Relaxed structures: amorphous SiO2/HfO2 with an oxide layer of 50% Ta and 50% Zr

Each slab has the added oxide between SiO2 below and HfO2 above. Learned potentials melted, quenched and relaxed it. DFT then relaxed only its middle, for up to 12 steps.

A slab (Hf24O114Si24Ta4Zr4), relaxed in r2SCAN:
170
Lattice="10.5 0 0 0 10.5 0 0 0 30" pbc="T T F"
O 7.487 4.775 5.477
O 4.785 4.361 5.586
O 6.222 2.207 5.749
O 2.153 3.563 5.946
O 9.976 4.324 5.91
O 9.567 6.902 5.942
Si 6.265 3.812 6.035
O 0.274 1.742 6.236
Si 8.825 5.439 6.239
O 1.538 8.068 6.162
O 9.984 9.557 6.331
O 6.051 10.086 6.309
O 8.296 1.01 6.402
Si 0.625 3.317 6.48
Si 3.409 4.463 6.469
O 2.889 5.972 6.49
O 4.306 8.141 6.566
Si 6.728 1.001 6.733
Si 10.488 8.053 6.68
Si 9.77 0.587 6.823
Si 2.859 7.511 6.93
Si 5.507 8.925 7.312
O 6.395 3.799 7.655
O 8.242 5.737 7.726
O 6.797 7.999 7.75
O 0.604 3.731 8.034
O 3.838 4.085 8.003
O 0.049 7.833 8.331
O 9.853 0.628 8.43
O 6.477 1.127 8.36
Si 7.15 6.618 8.543
O 2.609 7.785 8.514
O 4.895 9.647 8.63
Si 5.287 4.387 8.665
O 5.663 5.964 8.731
O 1.438 9.815 9.098
Si 1.322 8.238 9.24
Si 5.127 0.61 9.271
O 3.599 1.316 9.274
Si 0.536 3.784 9.638
Si 0.131 0.036 9.7
O 7.817 7.277 9.936
O 9.726 2.933 10.106
O 5.285 3.69 10.104
O 1.961 3.25 10.195
O 0.366 5.288 10.21
Si 2.483 1.731 10.425
O 9.677 9.387 10.369
O 0.985 1.02 10.67
O 1.401 7.654 10.727
O 5.53 0.586 10.818
Si 8.713 8.184 10.973
O 7.591 3.711 11.313
Si 0.561 6.423 11.33
Si 8.827 2.685 11.425
Si 5.994 3.712 11.559
O 8.408 1.136 11.725
O 3.241 1.578 11.836
O 9.638 7.075 11.751
O 7.94 9.037 12.14
Si 4.729 1.005 12.238
O 5.516 5.066 12.325
O 5.64 2.418 12.416
O 1.433 5.874 12.59
O 4.487 9.854 12.637
O 9.699 3.121 12.709
Si 8.313 10.457 12.868
O 3.995 7.396 13.501
O 9.789 10.403 13.635
Si 3.713 9 13.746
O 7.184 0.257 14.012
O 1.407 1.867 14.024
Ta 5.073 5.856 14.022
O 2.164 9.536 13.985
O 4.47 1.274 14.05
O 10.032 5.412 14.238
Si 1.145 5.711 14.162
O 7.001 6.152 14.219
Zr 10.331 3.244 14.48
O 4.298 4.259 14.618
Ta 0.806 0.152 14.782
O 1.653 4.266 14.77
Zr 3.215 2.495 14.962
O 1.567 6.942 15.08
O 4.428 9.303 15.248
Hf 5.821 0.463 15.447
Ta 8.46 6.004 15.391
O 8.583 3.946 15.599
O 9.295 7.626 15.632
O 9.942 1.692 15.827
O 5.012 6.534 15.864
O 2.021 1.017 16.227
O 0.394 9.528 16.246
O 4.32 1.636 16.51
Zr 0.645 7.647 16.666
O 6.897 1.55 16.768
O 7.345 6.044 16.924
Zr 4.781 8.117 16.917
Hf 8.551 2.573 17.018
O 10.129 5.743 16.979
O 6.236 9.651 17.096
O 2.853 7.232 17.485
Hf 3.051 0.739 17.948
O 7.324 3.602 18.442
O 4.108 9.547 18.434
O 9.789 3.505 18.537
O 1.454 9.868 18.634
Hf 6.472 0.562 18.727
O 8.583 1.03 18.661
O 4.784 4.559 18.698
Hf 6.677 5.515 18.653
O 1.566 4.851 18.847
Ta 10.109 5.548 18.829
Hf 3.272 5.897 18.893
O 5.287 7.138 18.872
O 0.473 7.298 18.956
O 4.661 1.581 19.09
O 1.738 1.859 19.062
Hf 10.463 0.659 19.275
O 8.439 6.121 19.392
Hf 8.385 3.085 20.231
Hf 5.091 3.206 20.231
Hf 1.478 8.613 20.225
Hf 4.686 8.652 20.213
Hf 1.295 3.385 20.272
O 6.351 9.73 20.259
O 6.776 1.914 20.395
O 3.052 7.204 20.364
O 10.172 2.037 20.671
O 3.203 4.148 20.697
O 6.657 4.525 20.695
O 10.194 4.652 20.721
O 10.345 9.782 20.669
O 3.103 9.795 20.778
O 1.408 3.332 22.363
O 4.91 3.329 22.361
O 8.405 3.331 22.36
O 1.412 8.582 22.367
O 4.906 8.58 22.36
O 8.407 8.579 22.363
O 1.408 0.609 22.559
O 4.906 0.608 22.559
O 8.407 0.607 22.557
O 1.408 5.86 22.557
O 4.908 5.857 22.555
O 8.408 5.859 22.557
Hf 3.158 4.745 22.843
Hf 6.657 4.745 22.844
Hf 10.157 4.747 22.845
Hf 3.156 9.995 22.849
Hf 6.655 9.995 22.845
Hf 10.157 9.996 22.848
Hf 1.407 2.082 23.947
Hf 4.907 2.083 23.948
Hf 8.406 2.083 23.945
Hf 1.409 7.331 23.949
Hf 4.908 7.332 23.945
Hf 8.408 7.332 23.948
O 3.159 3.377 24.319
O 6.657 3.379 24.321
O 10.154 3.379 24.318
O 3.161 8.627 24.325
O 6.655 8.628 24.32
O 10.156 8.628 24.323
O 3.155 0.936 24.374
O 6.657 0.937 24.37
O 10.157 0.937 24.372
O 3.159 6.184 24.37
O 6.658 6.186 24.369
O 10.159 6.186 24.372

A slab (Hf24O114Si24Ta4Zr4), relaxed in r2SCAN:
170
Lattice="10.5 0 0 0 10.5 0 0 0 30" pbc="T T F"
O 8.751 1.072 5.483
O 0.899 1.515 5.6
O 9.747 3.645 5.69
O 7.981 8.925 5.76
O 6.188 0.344 5.96
O 3.649 1.097 6.015
O 9.071 6.394 5.967
Si 9.928 2.061 6.071
Si 7.746 10.481 6.2
O 7.373 4.471 6.339
Si 8.949 4.845 6.472
Si 2.13 1.106 6.598
Si 8.864 7.868 6.642
O 10.311 8.581 6.721
Si 5.07 1.144 6.813
O 5.533 2.681 6.979
O 1.906 10.106 7.175
Si 6.373 3.944 7.49
O 9.815 1.931 7.699
O 2.064 2.247 7.731
O 8.029 0.079 7.806
O 5.334 5.141 7.831
Si 0.784 9.171 7.858
O 9.45 4.824 8.029
O 8.181 7.773 8.127
O 4.922 0.519 8.313
O 1.421 7.861 8.543
Si 9.256 0.728 8.638
O 7.304 3.575 8.783
O 10.433 10.126 8.87
O 3.167 4.187 8.98
Si 4.35 5.271 9.099
Si 2.384 2.801 9.195
O 3.718 6.763 9.179
Si 8.51 4.488 9.297
Si 2.698 7.932 9.565
O 3.389 9.373 9.565
Si 4.111 0.305 9.674
Si 8.279 7.424 9.716
O 3.135 1.559 9.908
O 7.959 5.859 9.91
O 8.806 1.052 10.154
O 9.79 7.72 10.217
O 1.247 3.089 10.337
O 5.289 4.887 10.349
O 9.316 3.701 10.406
O 0.703 5.592 10.706
O 7.224 8.12 10.758
O 5.087 0.298 10.93
O 1.971 7.787 11.001
Si 0.228 4.102 11.073
Si 0.5 7.128 11.126
Si 8.72 0.739 11.745
O 5.373 2.811 11.899
Si 5.654 4.557 11.903
Si 5.643 1.261 12.096
O 9.426 9.827 12.126
O 7.18 0.752 12.205
O 6.237 6.144 12.341
Si 6.808 7.616 12.281
O 7.325 4.042 12.378
O 9.414 1.867 12.673
O 10.362 4.179 12.665
O 4.186 4.82 12.67
O 0.082 7.426 12.655
O 5.702 8.619 12.961
Si 9.548 8.57 13.139
O 8.111 7.839 13.265
O 4.965 0.652 13.495
Ta 8.677 3.515 13.452
Si 5.457 9.718 14.091
Si 3.853 4.628 14.203
O 2.964 3.271 14.44
O 10.212 9.11 14.526
O 7.709 2.223 14.635
O 3.037 5.906 14.84
O 5.275 4.59 14.986
O 8.11 4.759 14.982
O 4.167 9.212 15.049
O 10.366 3.572 15.206
O 6.662 10.01 15.155
Zr 1.495 2.402 15.32
O 1.914 0.433 15.804
Zr 3.419 7.407 16.003
Zr 7.522 1.044 16.088
O 9.607 0.78 16.241
Ta 0.105 9.649 16.303
Zr 6.408 5.255 16.394
Ta 9.354 4.497 16.533
Hf 3.764 0.14 16.592
O 1.62 8.124 16.597
O 5.282 6.923 16.679
O 5.323 1.375 16.822
O 8.545 6.15 16.948
O 9.182 8.724 16.981
O 2.006 2.923 17.073
O 8.105 3.23 17.145
O 5.499 3.902 17.541
O 3.949 9.009 17.625
O 3.145 6.353 18.249
O 0.759 9.816 18.233
O 10.132 4.317 18.286
O 7.212 1.191 18.448
O 3.47 0.993 18.546
Hf 8.496 7.658 18.504
O 6.848 8.903 18.458
Ta 5.295 2.375 18.615
O 6.816 6.292 18.622
O 10.475 6.979 18.797
Hf 5.2 7.748 18.798
Hf 1.721 8.002 18.807
O 0.006 1.751 18.93
Hf 1.939 2.508 19.022
Hf 8.703 2.654 19.117
O 3.844 3.462 19.437
O 6.676 3.34 19.661
O 3.487 8.167 19.84
O 8.906 9.296 19.875
Hf 3.272 5.382 20.047
Hf 7.08 10.331 20.038
Hf 0.029 0.029 20.091
O 1.559 4.146 20.089
Hf 10.436 5.411 20.108
Hf 7.054 5.193 20.276
Hf 3.547 10.162 20.299
O 5.269 1.244 20.429
O 5.43 9.224 20.405
O 8.864 4.095 20.481
O 5.167 6.195 20.522
O 8.61 6.587 20.545
O 1.573 9.296 20.462
O 1.669 6.55 20.632
O 8.662 1.25 20.654
O 1.869 1.264 20.652
O 3.465 0.115 22.282
O 6.969 0.114 22.282
O 10.464 0.12 22.284
O 3.463 5.363 22.287
O 6.965 5.365 22.284
O 10.472 5.371 22.289
O 3.466 2.641 22.479
O 6.968 2.641 22.478
O 10.467 2.648 22.475
O 3.466 7.89 22.481
O 6.968 7.891 22.479
O 10.468 7.896 22.478
Hf 1.714 1.53 22.764
Hf 5.216 1.528 22.766
Hf 8.718 1.528 22.768
Hf 1.716 6.778 22.773
Hf 5.216 6.777 22.77
Hf 8.719 6.779 22.768
Hf 3.466 4.113 23.87
Hf 6.967 4.112 23.868
Hf 10.468 4.114 23.87
Hf 3.468 9.364 23.866
Hf 6.969 9.364 23.867
Hf 10.468 9.366 23.868
O 1.715 0.158 24.237
O 5.216 0.156 24.239
O 8.715 0.157 24.243
O 1.717 5.407 24.249
O 5.215 5.405 24.242
O 8.714 5.406 24.24
O 1.715 2.964 24.294
O 5.217 2.964 24.292
O 8.719 2.965 24.296
O 1.717 8.218 24.297
O 5.218 8.215 24.293
O 8.719 8.215 24.295

A slab (Hf24O114Si24Ta4Zr4), relaxed in r2SCAN:
170
Lattice="10.5 0 0 0 10.5 0 0 0 30" pbc="T T F"
O 8.5 3.417 5.17
O 6.526 1.433 5.688
Si 7.221 2.867 6.089
O 3.839 0.305 6.258
O 5.876 3.805 6.302
Si 9.366 3.855 6.559
Si 5.399 0.698 6.654
O 9.153 5.465 6.712
O 0.466 3.497 6.779
O 6.089 9.77 6.922
O 1.533 9.385 7.109
Si 2.679 0.043 7.406
O 8.234 2.994 7.442
O 3.312 3.668 7.403
O 7.688 7.738 7.5
O 1.906 1.447 7.638
Si 4.943 3.433 7.613
Si 1.785 3.06 7.704
O 5.182 1.82 7.845
Si 8.811 6.591 7.832
O 10.291 7.312 8.025
Si 6.584 8.789 8.089
Si 1.046 8.331 8.288
O 2.461 7.602 8.731
O 5.242 8.067 8.712
O 5.672 4.279 8.793
O 3.459 9.999 8.752
O 8.081 5.749 9.03
O 7.314 9.8 9.138
O 1.367 3.552 9.201
Si 3.756 8.474 9.283
O 0.505 9.265 9.502
Si 6.867 4.947 9.661
O 8.175 1.42 10.478
O 7.893 4.015 10.475
Si 7.572 10.437 10.575
Si 1.859 3.098 10.711
O 6.039 5.929 10.653
O 1.467 1.537 10.877
O 5.934 2.558 10.92
O 3.711 8.198 10.901
Si 10.278 9.019 10.983
Si 7.535 2.677 11.229
O 3.445 3.236 11.158
O 8.807 9.647 11.233
O 9.896 7.475 11.425
O 6.149 10.432 11.364
O 1.058 4.011 11.756
O 3.396 0.066 11.879
Si 4.83 3.015 11.987
O 0.864 9.693 11.98
Si 1.835 0.49 12.061
O 2.238 6.333 12.054
Si 6.033 5.844 12.259
Si 3.415 7.425 12.315
Si 4.928 0.179 12.414
O 7.982 2.88 12.75
O 5.408 4.377 12.678
O 7.637 6.155 12.68
Si 1.349 5.185 12.829
O 4.874 6.845 12.797
Si 9.188 6.839 12.771
O 4.877 1.721 13.02
O 10.275 5.65 13.157
O 5.216 9.46 13.432
O 1.608 1.223 13.48
O 2.816 8.255 13.636
O 9.175 7.963 13.96
O 2.237 4.738 14.1
Zr 8.516 3.861 14.39
O 10.355 3.091 14.529
Si 0.724 1.754 14.759
Si 5.716 9.041 14.925
O 10.104 0.599 15.063
O 6.615 4.348 15.144
O 6.928 10.088 15.106
O 8.672 5.808 15.2
O 7.775 2.171 15.406
O 6.244 7.595 15.415
Ta 2.613 8.201 15.536
O 4.316 9.415 15.746
Hf 3.23 4.566 15.846
O 0.844 7.413 15.76
Ta 9.494 7.468 15.835
Ta 8.412 0.417 15.889
O 1.804 1.88 15.937
O 4.268 2.701 15.858
O 3.471 6.677 15.967
Zr 3.457 0.869 16.502
Zr 6.865 5.894 16.465
O 8.998 9.159 16.608
Zr 6.179 2.828 16.663
O 2.044 9.665 16.715
O 1.81 4.592 17.037
O 5.118 4.796 17.042
O 5.406 0.825 17.268
O 8.055 4.188 17.287
O 8.614 6.732 17.418
O 8.04 0.873 17.638
O 3.209 0.785 18.521
O 10.484 0.664 18.713
O 6.25 3.079 18.672
O 6.768 5.895 18.741
O 0.015 5.955 18.743
Ta 8.852 4.971 18.83
O 10.483 8.647 18.775
O 3.484 8.769 18.809
O 6.858 8.969 18.768
O 3.39 3.443 18.881
O 10.295 3.54 18.853
O 3.38 5.983 18.851
Hf 8.826 9.901 18.897
Hf 5.09 9.998 18.927
Hf 1.691 4.756 19.047
Hf 1.619 9.952 18.981
Hf 5.017 4.804 19.171
Hf 10.377 2.082 20.21
O 5.208 0.98 20.254
O 8.497 1 20.269
Hf 3.353 2.104 20.304
Hf 6.881 2.239 20.349
Hf 3.399 7.39 20.321
Hf 10.447 7.354 20.318
Hf 6.866 7.454 20.26
O 8.63 6.295 20.353
O 1.662 0.954 20.484
O 8.432 3.658 20.53
O 1.645 6.25 20.595
O 5.167 6.308 20.611
O 1.605 3.466 20.731
O 1.654 8.793 20.716
O 5.166 8.824 20.735
O 8.653 8.801 20.696
O 5.118 3.528 20.835
O 3.368 2.412 22.405
O 6.865 2.416 22.408
O 10.371 2.42 22.404
O 3.37 7.664 22.397
O 6.869 7.668 22.401
O 10.369 7.669 22.405
O 3.369 4.938 22.593
O 6.87 4.942 22.596
O 10.368 4.947 22.602
O 3.371 10.191 22.599
O 6.871 10.195 22.594
O 10.371 10.196 22.591
Hf 1.616 3.828 22.887
Hf 5.119 3.823 22.887
Hf 8.62 3.83 22.889
Hf 1.619 9.078 22.883
Hf 5.121 9.077 22.883
Hf 8.621 9.079 22.884
Hf 3.37 1.161 23.99
Hf 6.87 1.161 23.989
Hf 10.371 1.163 23.985
Hf 3.37 6.411 23.98
Hf 6.87 6.414 23.984
Hf 10.37 6.417 23.99
O 1.618 0.013 24.412
O 5.123 0.014 24.411
O 8.621 0.013 24.412
O 1.616 2.455 24.362
O 5.115 2.456 24.366
O 8.622 2.455 24.359
O 1.622 5.266 24.413
O 5.12 5.265 24.407
O 8.617 5.266 24.418
O 1.622 7.707 24.356
O 5.119 7.706 24.355
O 8.619 7.708 24.357

A slab (Hf24O114Si24Ta4Zr4), relaxed in r2SCAN:
170
Lattice="10.5 0 0 0 10.5 0 0 0 29" pbc="T T F"
O 8.848 3.365 5.038
O 1.021 2.878 5.058
O 9.662 0.844 5.188
O 3.728 3.622 5.223
O 1.872 5.429 5.245
O 8.934 8.699 5.185
O 8.555 5.945 5.267
O 5.6 1.878 5.526
O 6.349 4.383 5.52
Si 10.038 2.383 5.578
Si 2.183 3.877 5.653
Si 7.954 4.515 5.784
O 3.03 7.819 5.872
Si 8.817 10.15 5.92
Si 5.149 3.364 5.971
Si 9.135 7.288 5.987
O 4.617 9.996 6.04
O 7.244 10.468 6.037
Si 1.817 6.752 6.2
O 0.26 7.228 6.164
Si 5.798 0.552 6.417
Si 4.233 8.568 6.707
O 5.679 7.827 6.902
O 10.024 2.492 7.206
O 2.139 3.711 7.274
O 8.223 7.359 7.346
O 8.171 4.303 7.399
O 9.385 9.998 7.421
O 4.959 3.397 7.599
O 2.187 6.271 7.711
O 5.723 0.973 7.999
Si 9.48 3.697 8.148
Si 6.803 7.678 8.071
O 3.749 8.803 8.221
O 1.15 9.013 8.219
O 0.044 4.913 8.25
Si 1.66 4.864 8.306
Si 10.202 9.527 8.702
Si 5.253 2.324 8.791
O 6.535 6.242 8.831
Si 2.475 9.005 9.137
O 6.694 8.808 9.22
O 9.496 3.049 9.596
O 10.099 0.399 9.678
O 3.941 2.524 9.741
O 2.264 4.603 9.748
O 6.473 2.533 9.807
O 9.702 8.4 9.778
O 2.756 10.364 10.045
O 4.833 4.96 10.345
Si 6.278 5.681 10.324
Si 3.57 3.955 10.438
Si 9.746 1.746 10.526
O 2.672 8.047 10.481
Si 6.365 8.631 10.823
O 7.383 4.613 10.898
Si 7.179 2.989 11.188
O 6.282 7.05 11.221
Si 3.374 9.371 11.209
O 4.979 9.352 11.231
O 8.361 1.876 11.381
O 0.404 1.929 11.647
O 7.567 9.306 11.649
Zr 9.359 8.566 11.772
O 3.147 3.816 11.958
O 6.354 2.848 12.571
O 2.837 9.67 12.68
O 10.498 9.874 12.669
O 8.977 7.096 13.059
Ta 0.694 1.03 13.322
O 2.489 1.871 13.479
Si 3.091 3.39 13.49
O 7.013 4.948 14.027
Si 6.227 3.528 14.056
O 4.577 3.746 14.145
O 9.989 1.64 14.479
O 2.28 4.355 14.478
Ta 3.211 10.055 14.502
Ta 8.417 6.163 14.616
O 4.589 0.694 14.752
O 9.501 4.665 14.904
O 1.526 0.106 15.085
O 6.547 2.615 15.344
O 3.852 8.581 15.322
O 4.827 6.041 15.723
O 7.245 7.101 15.766
O 9.901 6.884 15.909
Ta 3.578 4.745 16.015
O 9.894 9.605 16.326
Zr 5.374 1.378 16.493
O 1.276 2.793 16.513
Zr 0.144 4.467 16.529
O 2.034 5.755 16.506
Hf 5.421 7.877 16.494
Hf 10.417 1.131 16.57
O 3.948 2.938 16.579
O 6.197 9.813 16.634
O 9.275 2.813 16.928
Si 10.136 8.131 16.91
O 0.92 7.861 17.896
O 4.008 7.773 18.042
O 1.217 0.858 18.104
O 4.035 1.062 18.122
O 6.707 1.302 18.063
O 3.969 4.935 18.079
O 6.774 4.552 18.23
O 9.415 4.976 18.202
O 8.984 8.046 18.152
O 9.14 0.753 18.272
O 6.524 7.89 18.282
Hf 7.589 9.826 18.317
Hf 2.411 2.475 18.358
Hf 7.919 2.893 18.486
O 1.491 4.441 18.482
Zr 2.439 6.394 18.532
Hf 7.716 6.271 18.744
Hf 5.064 1.049 19.849
Hf 5.126 4.518 19.763
Hf 4.982 8.11 19.84
O 6.281 9.877 19.781
Hf 10.494 0.767 19.854
Hf 0.043 4.484 19.903
Hf 10.371 8.085 19.881
O 0.983 2.581 19.954
O 6.221 2.8 19.978
O 1 6.357 20.049
O 3.665 2.817 20.113
O 6.218 6.239 20.095
O 1.002 9.636 20.148
O 8.963 2.956 20.164
O 8.901 9.684 20.224
O 8.935 6.333 20.307
O 3.675 6.364 20.263
O 3.87 9.773 20.338
O 4.829 1.041 21.942
O 10.076 1.038 21.922
O 4.827 4.539 21.941
O 10.076 4.533 21.926
O 4.829 8.035 21.941
O 10.076 8.038 21.924
O 2.3 1.037 22.129
O 7.547 1.034 22.126
O 2.302 4.533 22.132
O 7.547 4.535 22.119
O 2.303 8.038 22.131
O 7.548 8.034 22.116
Hf 3.418 2.785 22.427
Hf 8.665 2.785 22.404
Hf 3.419 6.286 22.425
Hf 8.667 6.285 22.404
Hf 3.417 9.788 22.424
Hf 8.665 9.784 22.403
Hf 0.824 1.034 23.512
Hf 6.083 1.033 23.523
Hf 0.828 4.532 23.514
Hf 6.084 4.534 23.521
Hf 0.828 8.036 23.512
Hf 6.085 8.032 23.519
O 1.976 2.782 23.948
O 4.789 2.789 23.901
O 7.232 2.786 23.937
O 10.034 2.784 23.879
O 1.974 6.285 23.941
O 4.788 6.286 23.901
O 7.232 6.285 23.935
O 10.035 6.286 23.878
O 1.973 9.785 23.945
O 4.788 9.788 23.896
O 7.231 9.779 23.937
O 10.032 9.79 23.878

A slab (Hf24O114Si24Ta4Zr4), relaxed in r2SCAN:
170
Lattice="10.5 0 0 0 10.5 0 0 0 30" pbc="T T F"
O 0.058 4.29 5.366
O 0.013 8.662 5.358
O 8.322 10.027 5.437
O 9.067 2.102 5.474
O 1.52 6.485 5.609
O 8.272 7.332 5.632
O 2.605 4.09 5.731
O 2.578 8.879 5.698
O 6.614 1.457 5.755
O 8.034 4.657 5.828
Si 9.26 3.594 6.035
Si 9.034 8.709 6.007
Si 8.101 0.973 6.11
Si 1.323 4.971 6.106
Si 1.286 8.006 6.086
O 4.821 10.1 6.121
O 4.25 2.17 6.215
O 4.728 7.453 6.252
Si 3.943 8.838 6.548
Si 5.319 1.043 6.611
Si 3.852 3.66 6.643
O 4.949 4.838 6.553
Si 8.076 6.075 6.635
Si 5.199 6.271 7.258
O 6.773 6.34 7.519
O 9.126 8.83 7.632
O 8.233 0.871 7.733
O 9.481 3.463 7.652
O 1.112 4.947 7.734
O 9.29 6.03 7.717
O 1.049 8.034 7.699
O 3.565 8.89 8.127
O 5.707 0.946 8.201
O 3.523 3.583 8.203
Si 10.117 4.784 8.356
Si 10.39 8.672 8.634
O 4.507 6.543 8.705
Si 7.152 0.854 8.952
O 1.491 1.993 8.98
O 0.398 10.16 8.989
Si 2.899 2.706 9.432
Si 4.129 7.97 9.356
O 7.375 2.384 9.595
O 5.538 8.596 9.807
Si 0.602 0.974 9.869
O 9.633 4.384 9.855
O 3.887 1.551 10.036
O 7.497 10.221 9.992
O 10.007 8.022 10.072
O 9.715 1.715 10.194
Si 8.776 2.997 10.2
O 2.61 3.678 10.682
O 3.204 7.852 10.68
Si 6.625 9.146 10.835
O 1.258 0.667 11.294
O 7.657 8.018 11.311
Si 9.271 8.139 11.539
O 8.314 3.364 11.719
Zr 4.351 0.798 11.787
O 1.343 5.404 11.989
O 5.855 9.99 11.971
Si 2.132 4.029 12.188
Si 3.067 8.262 12.267
O 9.728 6.862 12.398
O 3.077 9.871 12.385
O 5.497 2.429 12.537
O 9.533 9.46 12.477
O 1.172 2.954 12.901
O 1.671 7.761 12.88
Si 0.684 6.465 12.986
O 3.486 4.298 13.091
Zr 1.4 0.992 13.242
Ta 7.336 2.868 13.189
O 4.342 7.747 13.173
O 3.401 1.734 13.367
Si 4.46 3.163 13.704
O 7.568 1.179 13.86
O 6.069 4.212 13.95
O 7.196 8.796 14.118
O 10.093 1.216 14.347
Hf 8.821 9.953 14.292
O 8.518 3.627 14.522
O 0.494 5.929 14.479
Ta 5.442 8.499 14.563
O 1.77 10.182 14.794
O 4.867 10.146 15.07
O 4.532 2.849 15.291
O 9.582 8.608 15.587
Ta 9.177 2.252 15.814
Zr 7.024 4.816 15.759
O 5.603 7.288 15.977
O 8.385 6.123 16.084
Hf 10.371 6.678 16.181
O 1.68 7.814 16.236
Si 1.801 9.409 16.199
O 8.579 0.494 16.349
Zr 4.12 1.196 16.365
O 0.117 2.912 16.66
O 7.745 3.238 16.866
O 3.081 10.036 17.035
O 0.697 10.128 17.231
O 5.862 5.024 17.383
O 5.521 1.032 17.585
Hf 9.323 9.365 17.563
O 0.431 5.439 17.721
O 2.704 2.128 17.791
O 7.482 8.593 17.86
Hf 6.146 7.059 18.02
O 10.35 7.766 18.145
Hf 1.133 3.546 18.444
O 5.14 8.826 18.477
O 2.605 5.339 18.61
Hf 1.974 0.432 18.675
Hf 6.626 10.369 18.778
Hf 6.759 3.739 18.853
O 0.415 1.614 18.98
O 7.38 1.837 19.068
O 7.586 5.792 19.051
Ta 1.399 6.873 19.061
O 2.445 8.44 19.168
O 8.803 10.362 19.212
O 9.767 3.691 19.437
O 4.962 6.631 19.728
O 5.101 3.591 19.859
Hf 9.146 1.708 20.053
Hf 3.694 4.947 20.266
Hf 9.056 5.37 20.324
Hf 4.311 8.49 20.295
O 0.111 6.668 20.447
O 2.049 3.637 20.493
O 5.755 10.146 20.52
O 2.186 0.29 20.56
O 7.588 3.703 20.82
O 2.516 6.5 20.951
O 8.135 1.015 21.673
O 0.111 1.56 21.762
O 3.197 9.015 21.914
O 10.398 4.695 21.994
O 8.197 5.812 22.041
O 8.37 8.643 22.097
O 4.781 5.026 22.157
O 5.685 8.4 22.239
Hf 1.288 3.195 22.403
Hf 6.272 3.507 22.424
Hf 1.574 10.349 22.439
Hf 6.714 10.246 22.506
O 5.578 1.585 22.579
Hf 1.18 6.456 22.66
O 0.722 8.425 22.775
O 2.601 1.745 22.93
Hf 6.852 6.929 23.186
Hf 9.272 1.431 23.349
O 2.216 4.651 23.409
O 7.905 2.926 23.471
Hf 9.061 4.739 23.566
Hf 4.06 8.566 23.642
Hf 9.445 8.709 23.807
O 6.782 5.002 23.872
O 2.764 6.979 23.868
Hf 4.187 1.336 24.012
O 10.368 3.119 23.992
Hf 4.07 5.239 23.972
O 8.094 10.387 24.014
O 0.093 10.481 23.959
O 10.144 6.399 24.052
O 5.378 10.146 24.132
O 2.865 10.128 24.172
O 5.149 6.952 24.405
O 4.518 3.286 24.487
O 7.911 7.687 24.579
